Relaxed surfaces of GeHg2O4 (C2/c)

Miller indices refer to the conventional cell with roughly a = 6.7 Å, b = 21.3 Å, c = 6.5 Å, beta = 117.5°. A slab's termination, or an adsorbate's site, needn't be the most stable one. Unless it was free, the lattice is the bulk crystal's, which may come from another functional.

A (010) slab (4 Ge, 8 Hg and 16 O atoms), relaxed in r2SCAN+rVV10:
28
Lattice="6.4067 0 0 -3.0074 6.0306 0 0 0 24.2816" pbc="T T F"
O 3.902 1.758 7.037
O 2.701 4.273 7.037
Hg 4.805 0 7.34
Ge 3.301 3.015 8.067
Hg 0.098 3.015 9.078
O 2.045 2.484 9.221
O 4.557 3.547 9.221
O 6.058 0.507 9.707
O 0.545 5.524 9.707
Hg 1.602 0 9.974
Ge 4.805 0 10.83
Hg 3.301 3.015 11.562
O 4.374 1.307 11.924
O 2.229 4.723 11.924
O 1.17 1.307 12.358
O -0.975 4.723 12.358
Hg 0.098 3.015 12.72
Ge 1.602 0 13.452
Hg 4.805 0 14.307
O 2.854 0.507 14.575
O -2.658 5.524 14.575
O -1.158 2.484 15.061
O 1.354 3.547 15.061
Hg 3.301 3.015 15.203
Ge 0.098 3.015 16.214
Hg 1.602 0 16.942
O 0.698 1.758 17.245
O -0.503 4.273 17.245

A (010) slab (4 Ge, 8 Hg and 16 O atoms), relaxed in r2SCAN+rVV10:
28
Lattice="6.4067 0 0 -3.0074 6.0306 0 0 0 24.3968" pbc="T T F"
O 0.988 1.255 7.033
O -0.792 4.776 7.033
Hg 0.098 3.015 7.34
Ge 1.602 0 8.06
Hg 4.805 0 9.127
O 2.849 0.576 9.199
O -2.653 5.455 9.199
O -1.144 2.43 9.733
O 1.34 3.6 9.733
Hg 3.301 3.015 9.873
Ge 0.098 3.015 10.865
Hg 1.602 0 11.492
O 0.865 1.862 11.927
O -0.669 4.169 11.927
O 4.038 1.154 12.47
O 2.564 4.877 12.47
Hg 3.301 3.015 12.905
Ge 4.805 0 13.532
Hg 1.602 0 14.524
O 6.047 0.585 14.664
O 0.556 5.446 14.664
O 2.054 2.44 15.198
O 4.549 3.591 15.198
Hg 0.098 3.015 15.27
Ge 3.301 3.015 16.337
Hg 4.805 0 17.057
O 3.915 1.761 17.364
O 2.688 4.27 17.364

A (010) slab (8 Ge, 16 Hg and 32 O atoms), relaxed in r2SCAN+rVV10 with the first 34 atoms held:
56
Lattice="6.4067 0 0 -3.0074 6.0306 0 0 0 34.893" pbc="T T F"
Hg 3.301 3.015 11.592
O 4.378 1.304 11.963
O 2.224 4.726 11.963
O 1.175 1.304 12.318
O -0.979 4.726 12.318
Hg 0.098 3.015 12.69
Ge 1.602 0 13.408
Hg 4.805 0 14.383
O 2.835 0.498 14.566
O -2.639 5.533 14.566
O -1.133 2.484 14.961
O 1.329 3.546 14.961
Hg 3.301 3.015 15.093
Ge 0.098 3.015 16.142
Hg 1.602 0 16.785
O 0.843 1.86 17.212
O -0.647 4.171 17.212
O 4.06 1.156 17.681
O 2.543 4.875 17.681
Hg 3.301 3.015 18.108
Ge 4.805 0 18.751
Hg 1.602 0 19.8
O 6.036 0.531 19.932
O 0.566 5.5 19.932
O 2.068 2.518 20.327
O 4.535 3.513 20.327
Hg 0.098 3.015 20.51
Ge 3.301 3.015 21.485
Hg 4.805 0 22.203
O 3.728 1.711 22.575
O 2.875 4.32 22.575
O 0.525 1.711 22.93
O -0.329 4.32 22.93
Hg 1.602 0 23.301
O 3.893 1.754 7.071
O 2.71 4.277 7.071
Hg 4.805 0 7.374
Ge 3.301 3.015 8.102
Hg 0.098 3.015 9.114
O 2.046 2.49 9.259
O 4.556 3.54 9.259
O 6.052 0.504 9.73
O 0.551 5.527 9.73
Hg 1.602 0 9.974
Ge 4.805 0 10.862
Ge 0.098 3.015 24.031
Hg 3.301 3.015 24.919
O -1.149 2.512 25.163
O 1.345 3.519 25.163
O 2.857 0.525 25.634
O -2.661 5.506 25.634
Hg 4.805 0 25.779
Ge 1.602 0 26.791
Hg 0.098 3.015 27.519
O 1.01 1.261 27.822
O -0.814 4.769 27.822
